Relaxed point defects in SrBaSeTe (R3m)

Each is one defect in a periodic cell, named by the atoms that it adds and removes. Nearby atoms may have rearranged, and its site needn't be the most stable one. Unless it was free, the lattice is the bulk crystal's, which may come from another functional.

Te in place of one Ba atom (Ba11Se12Sr12Te13, charge -3, atomic moments summing to 0.6 μB), loosely relaxed in r2SCAN+rVV10:
48
Lattice="-9.3635 2.703 -7.685 -2.3409 -9.4605 -7.685 -11.7044 1.3515 7.685" pbc="T T T"
Ba -11.681 -3.998 -11.808
Te -11.708 -6.74 -9.711
Te -7.053 -6.714 -9.707
Te -9.358 -2.654 -9.709
Te -14.015 -2.724 -9.637
Sr -11.683 -1.293 -7.752
Sr -18.711 -5.399 -7.733
Sr -7.069 -1.401 -7.68
Sr -13.908 -5.507 -7.564
Sr -9.455 -5.448 -7.625
Se -8.828 -8.129 -6.259
Se -11.691 -3.814 -6.112
Se -4.611 -8.094 -6.009
Se -7.02 -4.058 -5.991
Se -21.064 -4.035 -6.007
Se -16.355 -4.036 -6.01
Se -14.061 0.03 -6.022
Se -9.4 0.006 -5.96
Te -11.777 -7.624 -5.06
Ba -18.752 -2.667 -4.169
Ba -16.547 1.665 -4.17
Ba -16.352 -6.71 -4.106
Ba -7.049 -6.742 -4.075
Ba -9.427 -2.784 -4.084
Ba -14.006 -2.734 -4.122
Ba -4.63 -2.715 -4.118
Ba -7.026 1.346 -4.135
Ba -11.753 1.371 -4.121
Te -16.484 -1.324 -2.097
Te -6.994 -1.356 -2.007
Te -2.23 -1.355 -2.047
Te -11.717 -1.323 -1.97
Te -14.053 2.718 -1.984
Te -14.063 -5.375 -1.944
Te -9.337 -5.406 -1.918
Te -18.71 2.611 -1.697
Sr -14.253 -0.082 -0.171
Sr -4.506 -0.059 -0.156
Sr -14 -8.064 -0.055
Sr -16.399 -4.052 -0.078
Sr -11.706 -4.066 -0.097
Sr -7.003 -4.051 -0.042
Sr -9.33 0.064 -0.032
Se -12.282 1.277 1.433
Se -14.046 -2.7 1.646
Se -9.349 -2.711 1.607
Se -16.441 1.319 1.71
Ba -11.504 -1.084 3.49

Te in place of one Sr atom (Ba12Se12Sr11Te13, charge +2), relaxed in r2SCAN+rVV10:
48
Lattice="-9.3635 2.703 -7.685 -2.3409 -9.4605 -7.685 -11.7044 1.3515 7.685" pbc="T T T"
Ba -11.698 -4.067 -11.84
Te -11.708 -6.76 -9.688
Te -7.007 -6.766 -9.699
Te -14.023 -2.671 -9.705
Te -9.363 -2.687 -9.696
Sr -18.695 -5.384 -7.752
Sr -14.049 -5.406 -7.787
Sr -9.36 -5.406 -7.78
Sr -11.711 -1.389 -7.739
Se -4.566 -8.183 -6.167
Se -21.179 -4.118 -6.175
Se -9.371 0.139 -6.167
Se -9.358 -8.116 -6.039
Se -16.388 -4.053 -6.044
Se -11.708 -4.046 -6.039
Se -6.999 -4.042 -6.032
Se -14.067 -0.011 -6.03
Ba -16.406 -6.749 -4.205
Ba -11.68 -6.744 -4.212
Ba -14.055 -2.709 -4.162
Ba -4.663 -2.693 -4.166
Ba -16.397 1.346 -4.16
Ba -7.031 1.363 -4.157
Ba -7.007 -6.753 -4.147
Ba -18.743 -2.713 -4.148
Ba -9.351 -2.694 -4.148
Ba -11.703 1.354 -4.149
Te -9.367 -5.411 -2.031
Te -16.4 -1.36 -2.026
Te -11.717 -1.388 -2.028
Te -6.985 -1.346 -2.023
Te -14.082 2.709 -2.024
Te -14.035 -5.637 -1.838
Te -2.144 -1.24 -1.828
Te -18.922 2.827 -1.841
Sr -7.023 -4.054 -0.095
Sr -16.411 -4.039 -0.063
Sr -11.667 -4.038 -0.067
Sr -18.726 -0.029 -0.063
Sr -14.043 0 -0.099
Sr -9.365 -0.005 -0.102
Sr -4.718 0.013 -0.055
Se -14.047 -2.701 1.623
Se -9.363 -2.705 1.642
Se -16.385 1.348 1.623
Se -11.703 1.351 1.633
Ba -11.707 -1.374 3.481
Te -11.707 1.349 7.496

Te in place of one Sr atom (Ba12Se12Sr11Te13, charge -2), loosely relaxed in r2SCAN+rVV10:
48
Lattice="-9.3635 2.703 -7.685 -2.3409 -9.4605 -7.685 -11.7044 1.3515 7.685" pbc="T T T"
Ba -11.735 -4.218 -12.035
Te -14.072 -2.764 -9.765
Te -9.412 -2.743 -9.768
Te -11.706 -6.757 -9.667
Te -7.01 -6.7 -9.7
Sr -11.77 -1.377 -7.879
Sr -18.86 -5.461 -7.78
Sr -14.075 -5.419 -7.785
Sr -9.384 -5.381 -7.777
Te -8.599 2.306 -6.572
Se -9.414 -8.086 -6.108
Se -16.389 -4.068 -6.069
Se -11.742 -4.075 -6.088
Se -7.076 -4.006 -6.093
Se -20.822 -3.727 -6.052
Se -9.516 -0.322 -6.062
Se -14.028 -0.001 -6.131
Se -4.996 -7.931 -6.02
Ba -11.59 1.479 -4.352
Ba -14.032 -2.671 -4.173
Ba -4.697 -2.734 -4.189
Ba -16.318 1.364 -4.235
Ba -16.359 -6.766 -4.098
Ba -11.767 -6.773 -4.131
Ba -7.151 -6.717 -4.144
Ba -9.409 -2.773 -4.126
Ba -18.639 -2.623 -4.107
Ba -6.934 1.294 -4.014
Te -18.644 2.636 -2.228
Te -2.394 -1.374 -2.061
Te -11.709 -1.227 -2.072
Te -9.431 -5.415 -1.973
Te -14.049 -5.344 -2.045
Te -7.051 -1.422 -1.984
Te -16.36 -1.292 -1.981
Te -14.035 2.707 -2.038
Sr -11.751 -3.939 -0.156
Sr -16.382 -4.061 -0.096
Sr -7.034 -4.108 -0.092
Sr -14.045 0.041 -0.089
Sr -9.378 0.007 -0.078
Sr -4.652 0.027 -0.121
Sr -18.789 0.111 -0.126
Se -14.066 -2.695 1.596
Se -9.349 -2.68 1.588
Se -16.381 1.342 1.629
Se -11.731 1.349 1.614
Ba -11.731 -1.351 3.549

Te in place of one Sr atom (Ba12Se12Sr11Te13, charge -4), loosely relaxed in r2SCAN+rVV10:
48
Lattice="-9.3635 2.703 -7.685 -2.3409 -9.4605 -7.685 -11.7044 1.3515 7.685" pbc="T T T"
Te -11.673 -6.741 -14.311
Ba -11.7 -4.246 -12.114
Te -7.097 -6.749 -9.782
Te -9.392 -2.769 -9.781
Te -11.708 -6.759 -9.672
Te -14.03 -2.734 -9.746
Sr -14.026 -5.406 -7.785
Sr -9.377 -5.414 -7.777
Sr -11.661 -1.354 -7.839
Sr -18.773 -5.432 -7.742
Se -14.035 0.006 -6.158
Se -9.443 -8.088 -6.073
Se -11.727 -4.133 -6.073
Se -7.057 -4.075 -6.09
Se -16.282 -4.036 -6.074
Se -5.262 -7.823 -5.992
Se -20.473 -3.711 -5.951
Se -9.408 -0.647 -5.989
Ba -11.53 1.451 -4.471
Ba -7.187 1.45 -4.43
Ba -4.722 -2.726 -4.215
Ba -13.972 -2.643 -4.191
Ba -16.299 1.387 -4.19
Ba -16.395 -6.752 -4.12
Ba -11.771 -6.797 -4.093
Ba -7.187 -6.685 -4.033
Ba -9.383 -2.885 -4.032
Ba -18.518 -2.583 -4.028
Te -14.073 -5.306 -2.116
Te -2.411 -1.393 -2.14
Te -7.044 -1.327 -2.06
Te -18.655 2.629 -2.115
Te -11.68 -1.293 -2.021
Te -13.978 2.695 -2.022
Te -9.451 -5.46 -1.907
Te -16.267 -1.28 -1.939
Sr -4.661 0.038 -0.154
Sr -16.417 -4.125 -0.105
Sr -11.746 -4.081 -0.057
Sr -7.022 -4.056 -0.108
Sr -18.805 0.009 -0.103
Sr -13.992 0.032 -0.068
Sr -9.353 0.016 -0.1
Se -14.055 -2.697 1.593
Se -9.298 -2.623 1.61
Se -16.386 1.34 1.595
Se -11.717 1.344 1.632
Ba -11.704 -1.364 3.564

Te in place of one Sr atom (Ba12Se12Sr11Te13, charge +1, atomic moments summing to 0.6 μB), relaxed in r2SCAN+rVV10:
48
Lattice="-9.3635 2.703 -7.685 -2.3409 -9.4605 -7.685 -11.7044 1.3515 7.685" pbc="T T T"
Ba -11.745 -4.097 -11.897
Te -11.703 -6.766 -9.703
Te -7.02 -6.764 -9.715
Te -14.016 -2.665 -9.695
Te -9.381 -2.711 -9.722
Sr -18.711 -5.401 -7.785
Sr -14.039 -5.411 -7.79
Sr -9.365 -5.407 -7.779
Sr -4.753 -5.417 -7.706
Sr -11.685 -1.404 -7.744
Se -9.351 0.076 -6.159
Se -9.393 -8.105 -6.053
Se -21.104 -4.091 -6.144
Se -16.37 -4.059 -6.052
Se -14.02 -0.045 -6.061
Se -4.883 -7.999 -5.956
Se -11.7 -4.065 -6.034
Se -7.026 -4.002 -6.031
Ba -11.685 -6.776 -4.172
Ba -16.405 -6.746 -4.199
Ba -18.741 -2.711 -4.168
Ba -14.039 -2.724 -4.159
Ba -4.669 -2.694 -4.165
Ba -16.33 1.316 -4.187
Ba -11.699 1.411 -4.206
Ba -7.033 1.369 -4.185
Ba -7.095 -6.71 -4.084
Ba -9.36 -2.672 -4.145
Te -18.651 2.664 -2.059
Te -9.411 -5.361 -1.986
Te -16.372 -1.411 -2.024
Te -11.722 -1.358 -2.033
Te -6.973 -1.335 -2.015
Te -14.044 2.702 -2.009
Te -14.058 -5.66 -1.799
Te -2.135 -1.227 -1.801
Sr -7.015 -4.049 -0.092
Sr -18.717 -0.017 -0.118
Sr -14.046 -0.001 -0.099
Sr -9.364 0 -0.099
Sr -11.69 -4.028 -0.044
Sr -4.716 0.061 -0.015
Se -14.051 -2.688 1.635
Se -9.352 -2.702 1.624
Se -16.378 1.341 1.629
Se -11.709 1.353 1.637
Ba -11.672 -1.37 3.504
Te -11.705 1.316 7.463

Te in place of one Sr atom (Ba12Se12Sr11Te13, charge -1, atomic moments summing to 0.6 μB), relaxed in r2SCAN+rVV10:
48
Lattice="-9.3635 2.703 -7.685 -2.3409 -9.4605 -7.685 -11.7044 1.3515 7.685" pbc="T T T"
Ba -11.753 -4.124 -11.984
Te -11.714 -6.753 -9.736
Te -7.028 -6.711 -9.704
Te -14.089 -2.748 -9.747
Te -9.403 -2.719 -9.75
Sr -11.787 -1.368 -7.874
Sr -14.068 -5.415 -7.794
Sr -9.394 -5.386 -7.791
Sr -18.74 -5.446 -7.745
Te -8.464 2.212 -6.88
Se -9.425 -8.088 -6.088
Se -16.386 -4.062 -6.066
Se -11.738 -4.064 -6.094
Se -7.069 -4.03 -6.089
Se -20.866 -3.791 -6.068
Se -9.5 -0.291 -6.071
Se -14.073 0.017 -6.104
Se -4.906 -7.977 -6.007
Ba -11.668 1.444 -4.31
Ba -7.125 -6.725 -4.159
Ba -14.045 -2.679 -4.169
Ba -4.696 -2.719 -4.168
Ba -16.368 1.372 -4.203
Ba -16.351 -6.766 -4.085
Ba -11.767 -6.734 -4.144
Ba -9.396 -2.782 -4.116
Ba -18.657 -2.634 -4.113
Ba -6.957 1.307 -4.077
Te -11.707 -1.247 -2.074
Te -18.725 2.696 -2.067
Te -9.421 -5.429 -1.969
Te -14.042 -5.35 -2.031
Te -7.052 -1.39 -1.998
Te -2.381 -1.367 -2.042
Te -16.374 -1.299 -1.993
Te -14.049 2.701 -2.042
Sr -11.75 -3.943 -0.158
Sr -16.38 -4.077 -0.097
Sr -7.049 -4.082 -0.09
Sr -18.75 0.021 -0.085
Sr -14.044 0.03 -0.09
Sr -9.38 0.02 -0.096
Sr -4.649 0.027 -0.114
Se -14.066 -2.683 1.598
Se -9.371 -2.663 1.614
Se -16.365 1.34 1.633
Se -11.72 1.357 1.608
Ba -11.76 -1.342 3.541

Te in place of one Sr atom (Ba12Se12Sr11Te13, charge -3, atomic moments summing to 0.6 μB), loosely relaxed in r2SCAN+rVV10:
48
Lattice="-9.3635 2.703 -7.685 -2.3409 -9.4605 -7.685 -11.7044 1.3515 7.685" pbc="T T T"
Te -11.377 -6.572 -14.359
Ba -11.724 -4.187 -12.033
Te -7.091 -6.752 -9.767
Te -9.39 -2.765 -9.77
Te -11.711 -6.761 -9.676
Te -14.061 -2.738 -9.739
Sr -18.755 -5.454 -7.771
Sr -14.043 -5.418 -7.781
Sr -9.383 -5.417 -7.781
Sr -11.693 -1.379 -7.838
Se -9.441 -8.096 -6.081
Se -11.732 -4.129 -6.079
Se -7.052 -4.07 -6.09
Se -16.323 -4.048 -6.081
Se -14.031 0.007 -6.143
Se -5.175 -7.922 -6.011
Se -20.562 -3.761 -5.952
Se -9.449 -0.522 -6.008
Ba -11.511 1.462 -4.449
Ba -7.146 1.399 -4.347
Ba -4.707 -2.718 -4.192
Ba -13.999 -2.649 -4.193
Ba -16.316 1.367 -4.193
Ba -16.386 -6.76 -4.108
Ba -11.778 -6.802 -4.097
Ba -7.169 -6.708 -4.08
Ba -9.394 -2.856 -4.079
Ba -18.538 -2.596 -4.045
Te -14.073 -5.303 -2.114
Te -2.39 -1.382 -2.071
Te -7.062 -1.348 -2.053
Te -18.651 2.627 -2.113
Te -11.691 -1.28 -2.046
Te -13.976 2.679 -2.045
Te -9.439 -5.451 -1.925
Te -16.297 -1.297 -1.945
Sr -4.699 0.022 -0.153
Sr -16.409 -4.127 -0.106
Sr -11.758 -4.054 -0.087
Sr -7.031 -4.06 -0.102
Sr -18.803 0.017 -0.106
Sr -14.009 0.021 -0.078
Sr -9.373 0.007 -0.096
Se -14.056 -2.702 1.603
Se -9.327 -2.652 1.604
Se -16.39 1.341 1.603
Se -11.729 1.338 1.628
Ba -11.706 -1.351 3.576

Ba in place of one Se atom (Ba13Se11Sr12Te12, charge +2, atomic moments summing to 0.5 μB), relaxed in r2SCAN+rVV10:
48
Lattice="-9.3635 2.703 -7.685 -2.3409 -9.4605 -7.685 -11.7044 1.3515 7.685" pbc="T T T"
Ba -11.763 -3.964 -11.762
Te -7.005 -6.771 -9.651
Te -11.66 -6.738 -9.728
Te -14.11 -2.731 -9.65
Te -9.365 -2.685 -9.645
Sr -18.215 -5.763 -7.796
Sr -13.97 -5.427 -7.753
Sr -9.367 -5.412 -7.767
Sr -11.764 -1.435 -7.738
Ba -20.922 -3.966 -7.464
Se -4.704 -8.084 -6.076
Se -9.355 -0.041 -6.074
Se -9.385 -8.111 -6.013
Se -16.383 -4.083 -6.004
Se -11.715 -4.078 -6.012
Se -7.079 -4.092 -6.05
Se -14.055 -0.008 -6.022
Ba -11.63 1.392 -4.256
Ba -11.703 -6.761 -4.175
Ba -4.797 -2.775 -4.171
Ba -16.375 -6.777 -4.082
Ba -7.04 -6.767 -4.144
Ba -14.044 -2.696 -4.122
Ba -9.376 -2.721 -4.145
Ba -16.377 1.345 -4.122
Ba -6.972 1.251 -4.083
Ba -18.687 -2.681 -4.021
Te -2.546 -1.475 -2.073
Te -11.694 -1.147 -2.11
Te -13.863 2.606 -2.106
Te -7.074 -1.399 -1.97
Te -16.366 -1.343 -1.96
Te -9.38 -5.418 -1.863
Te -13.97 -5.454 -1.811
Te -18.728 2.788 -1.81
Sr -0.497 -0.295 -0.164
Sr -11.748 -3.435 -0.116
Sr -4.78 -0.015 -0.056
Sr -9.339 0.069 -0.07
Sr -16.408 -4.038 -0.032
Sr -7.006 -4.048 -0.005
Sr -18.721 -0.031 -0.03
Sr -14.026 0.006 -0.037
Se -9.38 -2.687 1.678
Se -14.074 -2.618 1.673
Se -16.321 1.274 1.675
Se -11.695 1.352 1.67
Ba -11.712 -1.34 3.602

Ba in place of one Se atom (Ba13Se11Sr12Te12, charge +4), relaxed in r2SCAN+rVV10:
48
Lattice="-9.3635 2.703 -7.685 -2.3409 -9.4605 -7.685 -11.7044 1.3515 7.685" pbc="T T T"
Ba -11.922 -3.904 -11.628
Te -11.64 -6.725 -9.771
Te -7.023 -6.768 -9.707
Te -9.368 -2.705 -9.703
Te -14.195 -2.702 -9.621
Sr -18.1 -5.731 -7.883
Sr -9.367 -5.413 -7.781
Sr -13.954 -5.43 -7.748
Sr -11.782 -1.442 -7.743
Sr -16.405 -1.366 -7.621
Ba -21.094 -4.059 -7.346
Se -4.635 -8.059 -6.102
Se -7.093 -4.099 -6.077
Se -9.299 0.008 -6.1
Se -9.384 -8.107 -6.026
Se -16.408 -4.085 -5.967
Se -11.711 -4.08 -6.025
Se -14.053 -0.006 -6.028
Ba -4.812 -2.785 -4.253
Ba -11.605 1.409 -4.321
Ba -11.7 -6.76 -4.192
Ba -7.066 -6.768 -4.167
Ba -9.39 -2.742 -4.167
Ba -16.367 -6.778 -4.089
Ba -14.009 -2.682 -4.131
Ba -16.348 1.37 -4.13
Ba -18.525 -2.589 -3.907
Ba -6.998 1.079 -3.947
Te -11.667 -1.081 -2.156
Te -13.793 2.596 -2.151
Te -2.629 -1.522 -2.141
Te -7.09 -1.489 -1.937
Te -16.291 -1.298 -1.906
Te -13.91 -5.465 -1.758
Te -18.708 2.848 -1.75
Te -9.492 -5.486 -1.73
Sr -0.607 -0.357 -0.277
Sr -11.663 -3.349 -0.203
Sr -4.795 -0.027 -0.061
Sr -9.333 0.087 -0.065
Sr -16.408 -4.045 -0.046
Sr -18.727 -0.029 -0.044
Sr -13.983 0.031 -0.018
Se -13.992 -2.731 1.653
Se -9.397 -2.711 1.717
Se -16.379 1.398 1.655
Se -11.685 1.356 1.669
Ba -11.707 -1.331 3.599

Ba in place of one Se atom (Ba13Se11Sr12Te12, charge -2), relaxed in r2SCAN+rVV10:
48
Lattice="-9.3635 2.703 -7.685 -2.3409 -9.4605 -7.685 -11.7044 1.3515 7.685" pbc="T T T"
Ba -11.663 -4.099 -11.915
Te -11.665 -6.74 -9.67
Te -7.042 -6.75 -9.688
Te -14.053 -2.736 -9.725
Te -9.364 -2.729 -9.682
Sr -18.425 -5.572 -7.751
Sr -13.971 -5.418 -7.76
Sr -9.366 -5.413 -7.772
Sr -11.736 -1.434 -7.773
Ba -21.097 -4.057 -6.253
Se -4.821 -8.08 -6.116
Se -16.253 -4.054 -6.067
Se -7.054 -4.078 -6.062
Se -9.407 -0.146 -6.111
Se -9.384 -8.097 -6.02
Se -11.7 -4.086 -6.018
Se -14.039 -0.001 -6.037
Ba -18.752 -2.718 -4.201
Ba -4.733 -2.738 -4.194
Ba -11.564 1.431 -4.242
Ba -7.037 1.418 -4.245
Ba -11.723 -6.775 -4.094
Ba -7.042 -6.752 -4.134
Ba -16.429 -6.713 -4.129
Ba -14.036 -2.713 -4.119
Ba -9.362 -2.731 -4.137
Ba -16.385 1.358 -4.119
Te -2.461 -1.426 -2.061
Te -11.676 -1.23 -2.064
Te -13.925 2.66 -2.059
Te -16.395 -1.361 -2.036
Te -7.05 -1.341 -2.043
Te -13.978 -5.451 -1.853
Te -9.424 -5.443 -1.876
Te -18.73 2.77 -1.864
Sr -16.404 -4.056 -0.075
Sr -7.006 -4.049 -0.057
Sr -11.685 -3.706 -0.063
Sr -0.322 -0.199 -0.098
Sr -18.732 -0.022 -0.075
Sr -14.044 -0.003 -0.072
Sr -4.763 0.009 -0.09
Sr -9.331 0.067 -0.075
Se -14.099 -2.61 1.604
Se -9.288 -2.588 1.615
Se -16.328 1.254 1.608
Se -11.721 1.338 1.668
Ba -11.682 -1.419 3.555

Ba in place of one Se atom (Ba13Se11Sr12Te12, charge +3, atomic moments summing to 0.2 μB), relaxed in r2SCAN+rVV10:
48
Lattice="-9.3635 2.703 -7.685 -2.3409 -9.4605 -7.685 -11.7044 1.3515 7.685" pbc="T T T"
Ba -11.789 -3.982 -11.698
Te -7.002 -6.773 -9.656
Te -11.67 -6.743 -9.703
Te -9.364 -2.685 -9.655
Te -14.134 -2.725 -9.648
Sr -18.12 -5.721 -7.831
Sr -9.366 -5.412 -7.767
Sr -13.958 -5.422 -7.739
Sr -11.771 -1.447 -7.739
Sr -16.367 -1.345 -7.663
Ba -21.086 -4.064 -7.515
Se -4.672 -8.071 -6.088
Se -7.089 -4.096 -6.056
Se -9.325 -0.016 -6.087
Se -9.381 -8.107 -6.008
Se -16.367 -4.079 -5.98
Se -11.709 -4.076 -6.008
Se -14.039 0.001 -6.025
Ba -11.606 1.407 -4.281
Ba -11.708 -6.764 -4.197
Ba -7.041 -6.77 -4.155
Ba -4.809 -2.781 -4.218
Ba -9.38 -2.72 -4.156
Ba -16.375 -6.775 -4.079
Ba -14.025 -2.676 -4.123
Ba -16.351 1.35 -4.123
Ba -18.644 -2.659 -3.987
Ba -6.999 1.237 -4.013
Te -2.604 -1.507 -2.117
Te -11.678 -1.109 -2.127
Te -13.822 2.6 -2.124
Te -7.084 -1.423 -1.963
Te -16.339 -1.328 -1.935
Te -9.437 -5.453 -1.787
Te -13.967 -5.439 -1.811
Te -18.713 2.782 -1.806
Sr -11.668 -3.373 -0.15
Sr -0.594 -0.348 -0.218
Sr -4.795 -0.016 -0.055
Sr -9.33 0.079 -0.054
Sr -16.417 -4.038 -0.035
Sr -18.725 -0.041 -0.034
Sr -14.021 0.01 -0.027
Se -14.016 -2.703 1.66
Se -9.372 -2.68 1.704
Se -11.705 1.346 1.675
Se -16.368 1.368 1.662
Ba -11.71 -1.339 3.607

Ba in place of one Se atom (Ba13Se11Sr12Te12, charge +1, atomic moments summing to 0.8 μB), relaxed in r2SCAN+rVV10:
48
Lattice="-9.3635 2.703 -7.685 -2.3409 -9.4605 -7.685 -11.7044 1.3515 7.685" pbc="T T T"
Ba -11.762 -4.016 -11.808
Te -7.022 -6.761 -9.68
Te -11.666 -6.74 -9.698
Te -14.098 -2.729 -9.665
Te -9.362 -2.708 -9.678
Sr -9.358 -5.406 -7.772
Sr -18.243 -5.655 -7.738
Sr -13.964 -5.417 -7.743
Sr -11.753 -1.441 -7.749
Ba -21.087 -4.072 -7.507
Se -4.794 -8.085 -6.067
Se -9.399 -0.114 -6.066
Se -9.38 -8.091 -6.013
Se -16.263 -4.077 -5.995
Se -11.693 -4.083 -6.013
Se -7.067 -4.083 -6.046
Se -14.043 -0.002 -6.025
Ba -11.712 -6.765 -4.17
Ba -4.773 -2.759 -4.17
Ba -11.632 1.39 -4.226
Ba -16.374 -6.772 -4.086
Ba -7.057 -6.752 -4.124
Ba -18.672 -2.676 -4.116
Ba -14.016 -2.685 -4.102
Ba -9.371 -2.739 -4.124
Ba -7.015 1.279 -4.125
Ba -16.356 1.363 -4.103
Te -2.524 -1.461 -2.053
Te -11.675 -1.176 -2.064
Te -13.877 2.638 -2.064
Te -7.066 -1.39 -1.982
Te -16.366 -1.342 -1.97
Te -14.008 -5.419 -1.861
Te -18.722 2.735 -1.864
Te -9.405 -5.431 -1.842
Sr -11.678 -3.519 -0.06
Sr -0.478 -0.281 -0.087
Sr -4.781 -0.003 -0.065
Sr -9.33 0.068 -0.059
Sr -16.413 -4.045 -0.045
Sr -7.008 -4.049 -0.011
Sr -18.729 -0.032 -0.045
Sr -14.032 0.004 -0.042
Se -14.065 -2.634 1.662
Se -9.322 -2.596 1.688
Se -16.33 1.294 1.664
Se -11.699 1.35 1.667
Ba -11.709 -1.342 3.598

Ba in place of one Se atom (Ba13Se11Sr12Te12, charge -1, atomic moments summing to 1.5 μB), loosely relaxed in r2SCAN+rVV10:
48
Lattice="-9.3635 2.703 -7.685 -2.3409 -9.4605 -7.685 -11.7044 1.3515 7.685" pbc="T T T"
Ba -11.706 -4.053 -11.856
Te -7.019 -6.76 -9.666
Te -11.67 -6.74 -9.687
Te -14.096 -2.73 -9.671
Te -9.36 -2.704 -9.663
Sr -9.361 -5.409 -7.77
Sr -18.263 -5.643 -7.729
Sr -13.961 -5.42 -7.735
Sr -16.393 -1.358 -7.681
Sr -11.752 -1.441 -7.748
Ba -21.097 -4.073 -7.244
Se -4.824 -8.078 -6.083
Se -7.075 -4.089 -6.051
Se -9.408 -0.144 -6.08
Se -9.386 -8.089 -6.014
Se -16.229 -4.075 -6.01
Se -11.697 -4.09 -6.012
Se -14.042 0 -6.03
Ba -11.6 1.409 -4.255
Ba -4.77 -2.76 -4.176
Ba -18.745 -2.716 -4.207
Ba -7.02 1.352 -4.18
Ba -16.399 -6.754 -4.093
Ba -11.702 -6.76 -4.139
Ba -7.06 -6.752 -4.123
Ba -14.02 -2.687 -4.102
Ba -9.372 -2.743 -4.124
Ba -16.358 1.362 -4.102
Te -2.516 -1.457 -2.061
Te -11.671 -1.173 -2.076
Te -13.873 2.638 -2.074
Te -7.066 -1.389 -1.993
Te -16.372 -1.347 -1.982
Te -13.992 -5.424 -1.858
Te -18.713 2.756 -1.862
Te -9.425 -5.444 -1.848
Sr -16.412 -4.047 -0.05
Sr -0.444 -0.265 -0.085
Sr -4.78 -0.002 -0.065
Sr -9.327 0.075 -0.052
Sr -11.665 -3.538 -0.05
Sr -18.73 -0.028 -0.049
Sr -14.027 0.005 -0.038
Se -14.08 -2.634 1.648
Se -16.337 1.272 1.649
Se -9.299 -2.559 1.674
Se -11.7 1.349 1.682
Ba -11.703 -1.371 3.593

Ba in place of one Te atom (Ba13Se12Sr12Te11, charge +2, atomic moments summing to 0.6 μB), relaxed in r2SCAN+rVV10:
48
Lattice="-9.3635 2.703 -7.685 -2.3409 -9.4605 -7.685 -11.7044 1.3515 7.685" pbc="T T T"
Ba -11.767 -4.04 -12.041
Te -14.025 -2.77 -9.689
Te -7.275 -6.748 -9.648
Te -9.485 -2.964 -9.638
Ba -10.903 -6.597 -9.011
Sr -18.728 -5.385 -7.858
Sr -11.738 -1.379 -7.77
Sr -14.335 -5.39 -7.688
Sr -8.854 -5.056 -7.25
Se -9.494 -8.013 -6.213
Se -11.681 -4.216 -6.247
Se -21.06 -4.036 -6.17
Se -9.382 -0.067 -6.154
Se -4.749 -8.083 -6.119
Se -16.474 -4.036 -6.053
Se -14.06 0.008 -6.087
Se -6.743 -3.873 -5.854
Ba -6.96 1.289 -4.524
Ba -11.756 -6.771 -4.151
Ba -18.788 -2.765 -4.152
Ba -14.055 -2.708 -4.216
Ba -16.394 1.34 -4.184
Ba -11.65 1.392 -4.188
Ba -16.43 -6.751 -4.14
Ba -7.001 -6.78 -4.116
Ba -9.381 -2.63 -4.115
Ba -4.577 -2.616 -4.031
Te -9.364 -5.368 -2.066
Te -16.411 -1.378 -2.07
Te -11.744 -1.346 -2.053
Te -14.073 2.67 -2.073
Te -14.095 -5.389 -2.039
Te -7.176 -1.102 -1.981
Te -18.749 2.677 -2.035
Te -2.324 -1.315 -1.941
Sr -14.053 -8.088 -0.106
Sr -11.743 -4.079 -0.127
Sr -16.364 -4.023 -0.106
Sr -7.04 -4.034 -0.104
Sr -18.685 0.004 -0.145
Sr -14.058 -0.017 -0.124
Sr -4.716 0.009 -0.061
Sr -9.58 -0.349 0.128
Se -16.316 1.338 1.534
Se -14.044 -2.681 1.602
Se -11.718 1.343 1.606
Se -9.417 -2.826 1.694
Ba -11.762 -1.414 3.597

Ba in place of one Te atom (Ba13Se12Sr12Te11, charge +4), loosely relaxed in r2SCAN+rVV10:
48
Lattice="-9.3635 2.703 -7.685 -2.3409 -9.4605 -7.685 -11.7044 1.3515 7.685" pbc="T T T"
Ba -11.72 -3.896 -12.052
Te -7.177 -6.815 -9.654
Te -14.003 -2.798 -9.709
Te -9.482 -2.803 -9.654
Ba -11.67 -6.757 -8.387
Sr -18.768 -5.379 -7.797
Sr -11.727 -1.37 -7.789
Sr -14.572 -5.121 -7.559
Sr -8.832 -5.096 -7.508
Se -9.557 -8.011 -6.287
Se -11.713 -4.277 -6.295
Se -4.691 -8.1 -6.061
Se -14.107 -0.037 -6.108
Se -9.362 -0.014 -6.063
Se -21.115 -4.08 -6.04
Se -16.58 -3.962 -5.909
Se -6.791 -3.919 -5.914
Ba -11.824 1.283 -4.398
Ba -6.896 1.261 -4.373
Ba -7.009 -6.759 -4.164
Ba -9.358 -2.69 -4.163
Ba -16.393 -6.758 -4.1
Ba -11.705 -6.759 -4.066
Ba -14.054 -2.693 -4.12
Ba -4.574 -2.636 -4.071
Ba -16.38 1.336 -4.12
Ba -18.829 -2.768 -4.018
Te -11.633 -1.248 -2.062
Te -13.921 2.713 -2.063
Te -14.055 -5.391 -2.022
Te -9.339 -5.392 -2.042
Te -16.381 -1.352 -2.018
Te -7.095 -1.256 -2.023
Te -2.3 -1.33 -1.961
Te -18.715 2.687 -2.024
Sr -11.704 -4.106 -0.111
Sr -7.051 -4.07 -0.091
Sr -16.335 -4.028 -0.104
Sr -18.675 0.032 -0.107
Sr -14.015 0.017 -0.138
Sr -4.709 -0.013 -0.103
Sr -9.386 -0.611 0.135
Se -11.509 1.463 1.373
Se -13.99 -2.631 1.581
Se -16.297 1.366 1.58
Se -9.381 -2.926 1.783
Ba -11.707 -1.357 3.586
Sr -11.692 1.358 7.595
